Relaxed structures: Imm2 Cu2SnTe3(101) on I4/mmm BaO2(001)

3 cells of Cu2SnTe3(101) on 10 of BaO2(001), with [11-1] along [100]; the film is strained by +1.7% and −2.0% in the plane and +0.2% along its normal. The learned potential PET-MAD placed the film on the substrate, for up to three pairs of terminations. DFT then relaxed up to 6 Å on each side of the interface, with the rest of the substrate held and the rest of the film rigid, and the same atoms of each slab alone.

The interface (60 Ba, 24 Cu, 120 O, 12 Sn and 36 Te atoms), relaxed in r2SCAN+rVV10:
252
Lattice="-7.5807 0 0 -3.7904 -18.9518 0 0 0 46.08" pbc="T T F"
O -7.585 -15.17 6.904
O -3.794 -15.17 6.904
O -7.585 -11.38 6.904
O -3.794 -11.38 6.904
O -7.585 -7.59 6.904
O -3.794 -7.59 6.904
O -7.585 -3.799 6.904
O -3.794 -3.799 6.904
O -3.794 -0.009 6.904
O -0.004 -0.009 6.904
Ba -9.481 -17.07 7.663
Ba -5.691 -17.07 7.663
Ba -9.481 -13.28 7.663
Ba -5.691 -13.28 7.663
Ba -5.691 -9.49 7.663
Ba -1.901 -9.49 7.663
Ba -5.691 -5.699 7.663
Ba -1.901 -5.699 7.663
Ba -5.691 -1.909 7.663
Ba -1.901 -1.909 7.663
O -7.587 -15.169 8.398
O -3.797 -15.169 8.398
O -7.587 -11.379 8.398
O -3.797 -11.379 8.398
O -7.587 -7.588 8.398
O -3.797 -7.588 8.398
O -7.587 -3.798 8.398
O -3.797 -3.798 8.398
O -3.797 -0.007 8.398
O -0.006 -0.007 8.398
O -9.479 -17.055 10.301
O -5.688 -17.055 10.301
O -9.479 -13.265 10.301
O -5.688 -13.265 10.301
O -5.688 -9.475 10.301
O -1.898 -9.475 10.301
O -5.688 -5.684 10.301
O -1.898 -5.684 10.301
O -5.688 -1.894 10.301
O -1.898 -1.894 10.301
Ba -7.584 -15.168 11.043
Ba -3.794 -15.168 11.043
Ba -7.584 -11.377 11.043
Ba -3.794 -11.377 11.043
Ba -7.584 -7.587 11.043
Ba -3.794 -7.587 11.043
Ba -7.584 -3.797 11.043
Ba -3.794 -3.797 11.043
Ba -3.794 -0.006 11.043
Ba -0.003 -0.006 11.043
O -9.476 -17.057 11.78
O -5.686 -17.057 11.78
O -9.476 -13.266 11.78
O -5.686 -13.266 11.78
O -5.686 -9.476 11.78
O -1.895 -9.476 11.78
O -5.686 -5.686 11.78
O -1.895 -5.686 11.78
O -5.686 -1.895 11.78
O -1.895 -1.895 11.78
O -7.581 -15.161 13.696
O -3.79 -15.161 13.696
O -7.581 -11.371 13.696
O -3.79 -11.371 13.696
O -7.581 -7.581 13.696
O -3.79 -7.581 13.696
O -7.581 -3.79 13.696
O -3.79 -3.79 13.696
O -3.79 0 13.696
O 0 0 13.696
Ba -9.476 -17.057 14.441
Ba -5.686 -17.057 14.441
Ba -9.476 -13.266 14.441
Ba -5.686 -13.266 14.441
Ba -5.686 -9.476 14.441
Ba -1.895 -9.476 14.441
Ba -5.686 -5.686 14.441
Ba -1.895 -5.686 14.441
Ba -5.686 -1.895 14.441
Ba -1.895 -1.895 14.441
O -7.581 -15.161 15.186
O -3.79 -15.161 15.186
O -7.581 -11.371 15.186
O -3.79 -11.371 15.186
O -7.581 -7.581 15.186
O -3.79 -7.581 15.186
O -7.581 -3.79 15.186
O -3.79 -3.79 15.186
O -3.79 0 15.186
O 0 0 15.186
O -9.476 -17.057 17.103
O -5.686 -17.057 17.103
O -9.476 -13.266 17.103
O -5.686 -13.266 17.103
O -5.686 -9.476 17.103
O -1.895 -9.476 17.103
O -5.686 -5.686 17.103
O -1.895 -5.686 17.103
O -5.686 -1.895 17.103
O -1.895 -1.895 17.103
Ba -7.581 -15.161 17.848
Ba -3.79 -15.161 17.848
Ba -7.581 -11.371 17.848
Ba -3.79 -11.371 17.848
Ba -7.581 -7.581 17.848
Ba -3.79 -7.581 17.848
Ba -7.581 -3.79 17.848
Ba -3.79 -3.79 17.848
Ba -3.79 0 17.848
Ba 0 0 17.848
O -9.476 -17.057 18.593
O -5.686 -17.057 18.593
O -9.476 -13.266 18.593
O -5.686 -13.266 18.593
O -5.686 -9.476 18.593
O -1.895 -9.476 18.593
O -5.686 -5.686 18.593
O -1.895 -5.686 18.593
O -5.686 -1.895 18.593
O -1.895 -1.895 18.593
O -7.581 -15.161 20.509
O -3.79 -15.161 20.509
O -7.581 -11.371 20.509
O -3.79 -11.371 20.509
O -7.581 -7.581 20.509
O -3.79 -7.581 20.509
O -7.581 -3.79 20.509
O -3.79 -3.79 20.509
O -3.79 0 20.509
O 0 0 20.509
Ba -5.681 -17.106 21.232
Ba -9.511 -17.045 21.203
Ba -9.512 -13.281 21.202
Ba -5.678 -13.216 21.233
Ba -5.662 -5.693 21.237
Ba -1.87 -5.676 21.235
Ba -9.46 -9.463 21.259
Ba -5.689 -9.491 21.277
Ba -5.667 -1.911 21.262
Ba -1.899 -1.883 21.272
O -11.299 -18.893 21.991
O -7.694 -18.785 21.974
O -7.563 -15.165 21.976
O -3.825 -15.163 21.997
O -7.694 -11.54 21.972
O -3.717 -11.433 21.993
O -7.574 -7.515 21.992
O -3.764 -7.543 21.994
O -3.783 -3.859 21.992
O -7.554 -3.828 21.996
O -5.893 -9.786 23.7
O -2.099 -1.591 23.691
O -9.47 -9.505 23.898
O -5.671 -1.875 23.905
O -5.553 -13.19 24.045
O -5.542 -17.136 24.056
O -9.538 -16.856 24.212
O -9.526 -13.464 24.223
O -1.551 -5.847 24.159
O -5.334 -5.521 24.152
Ba -7.457 -15.159 24.44
Ba -7.648 -18.944 24.582
Ba -7.658 -11.379 24.564
Ba -7.223 -7.824 24.635
Ba -3.576 -7.486 24.642
Ba -3.439 -3.542 24.63
Ba -0.179 -0.318 24.637
Ba -3.9 -15.149 24.678
Ba -3.977 -11.055 24.68
Ba -7.369 -3.889 24.672
O -9.328 -9.427 25.382
O -5.543 -1.941 25.391
O -5.911 -17.034 25.523
O -5.901 -13.271 25.517
O -5.657 -5.741 25.61
O -1.875 -5.623 25.617
O -9.361 -16.858 25.688
O -9.333 -13.6 25.698
O -5.164 -8.993 26.073
O -1.389 -2.343 26.077
Sn -9.222 -15.309 27.366
Cu -1.378 -6.528 27.362
Cu -5.25 -4.811 27.371
Cu -5.299 -17.244 27.454
Cu -5.247 -13.098 27.48
Sn -5.256 -8.955 27.986
Sn -1.452 -2.57 27.98
Cu -9.047 -10.875 28.137
Cu -5.184 -0.511 28.166
Te -7.7 -12.979 28.261
Te -7.636 -17.396 28.479
Te -4.195 -15.186 28.474
Te -7.995 -8.657 28.499
Te -3.754 -6.609 28.457
Te -4.19 -2.746 28.533
Te -0.072 -0.159 28.48
Te -3.889 -11.273 28.614
Te -7.524 -4.804 28.586
Cu -7.632 -17.304 31.058
Cu -3.978 -15.115 31.077
Cu -7.788 -8.775 31.073
Cu -7.631 -4.682 31.129
Cu -3.975 -2.52 31.111
Sn -7.754 -13.175 31.152
Cu -3.905 -11.002 31.172
Sn -3.931 -6.816 31.278
Sn -0.14 -0.469 31.308
Te -10.075 -17.071 31.88
Te -6.367 -10.789 31.855
Te -2.497 -4.466 31.896
Te -6.32 -15.372 32.094
Te -2.809 -13.079 32.108
Te -2.53 -9.055 32.094
Te -6.6 -6.762 32.108
Te -6.32 -2.738 32.094
Te -2.809 -0.445 32.108
Cu -6.373 -15.142 34.64
Cu -2.583 -8.825 34.64
Cu -6.373 -2.507 34.64
Sn -10.256 -17.351 34.73
Cu -2.659 -12.989 34.659
Sn -6.466 -11.033 34.73
Cu -6.449 -6.672 34.659
Sn -2.675 -4.716 34.73
Cu -2.659 -0.355 34.659
Te -8.828 -15.009 35.423
Te -5.038 -8.692 35.423
Te -1.247 -2.374 35.423
Te -5.31 -17.252 35.625
Te -5.02 -13.219 35.611
Te -9.1 -10.935 35.625
Te -8.81 -6.902 35.611
Te -5.31 -4.618 35.625
Te -5.02 -0.584 35.611
Cu -5.085 -17.255 38.19
Cu -5.08 -13.06 38.182
Cu -8.875 -10.938 38.19
Cu -8.87 -6.743 38.182
Cu -5.085 -4.621 38.19
Cu -5.08 -0.426 38.182
Sn -8.865 -15.152 38.328
Sn -5.074 -8.834 38.328
Sn -1.284 -2.517 38.328
Te -7.491 -17.416 39.096
Te -3.94 -15.155 39.122
Te -7.486 -12.892 39.097
Te -3.701 -11.099 39.096
Te -7.73 -8.838 39.122
Te -3.695 -6.574 39.097
Te -7.491 -4.782 39.096
Te -3.94 -2.521 39.122
Te -7.486 -0.257 39.097

The strained slab of Imm2 Cu2SnTe3(101) alone (24 Cu, 12 Sn and 36 Te atoms), relaxed in r2SCAN+rVV10:
72
Lattice="-7.5807 0 0 -3.7904 -18.9518 0 0 0 25.6" pbc="T T F"
Sn -9.044 -15.306 6.749
Sn -5.253 -8.989 6.749
Sn -1.463 -2.671 6.748
Cu -5.21 -17.265 7.999
Cu -5.165 -13.1 8.007
Cu -9.001 -10.947 7.999
Cu -1.375 -6.783 8.008
Cu -5.21 -4.63 7.999
Cu -5.166 -0.466 8.008
Te -7.657 -13.059 8.058
Te -3.867 -6.742 8.058
Te -7.657 -0.425 8.058
Te -7.666 -17.31 8.276
Te -3.874 -15.198 8.312
Te -3.876 -10.993 8.276
Te -7.665 -8.88 8.312
Te -7.666 -4.675 8.276
Te -3.874 -2.563 8.312
Cu -7.613 -17.322 10.829
Cu -3.822 -11.005 10.829
Cu -7.613 -4.688 10.829
Cu -3.89 -15.171 10.866
Sn -7.712 -13.211 10.885
Cu -7.68 -8.854 10.865
Sn -3.921 -6.893 10.885
Cu -3.89 -2.536 10.866
Sn -0.131 -0.576 10.885
Te -10.058 -17.172 11.61
Te -6.268 -10.854 11.61
Te -2.478 -4.537 11.61
Te -6.265 -15.389 11.818
Te -2.754 -13.095 11.832
Te -2.474 -9.071 11.818
Te -6.544 -6.778 11.832
Te -6.265 -2.754 11.818
Te -2.754 -0.461 11.832
Cu -6.317 -15.158 14.363
Cu -2.603 -13.006 14.383
Cu -2.527 -8.841 14.363
Cu -6.394 -6.688 14.383
Cu -6.317 -2.524 14.363
Cu -2.603 -0.371 14.383
Sn -10.2 -17.367 14.454
Sn -6.41 -11.05 14.454
Sn -2.62 -4.732 14.454
Te -8.773 -15.025 15.146
Te -4.982 -8.708 15.146
Te -1.192 -2.39 15.146
Te -5.254 -17.268 15.349
Te -4.965 -13.235 15.335
Te -9.044 -10.951 15.349
Te -8.755 -6.918 15.335
Te -5.254 -4.634 15.349
Te -4.964 -0.601 15.335
Cu -5.029 -17.272 17.914
Cu -5.024 -13.077 17.906
Cu -8.819 -10.954 17.914
Cu -8.815 -6.759 17.906
Cu -5.029 -4.637 17.914
Cu -5.024 -0.442 17.906
Sn -8.809 -15.168 18.052
Sn -5.019 -8.85 18.052
Sn -1.229 -2.533 18.052
Te -7.436 -17.433 18.82
Te -3.884 -15.172 18.846
Te -7.43 -12.908 18.821
Te -3.645 -11.115 18.82
Te -7.675 -8.854 18.846
Te -3.64 -6.59 18.821
Te -7.436 -4.798 18.82
Te -3.884 -2.537 18.846
Te -7.43 -0.273 18.821
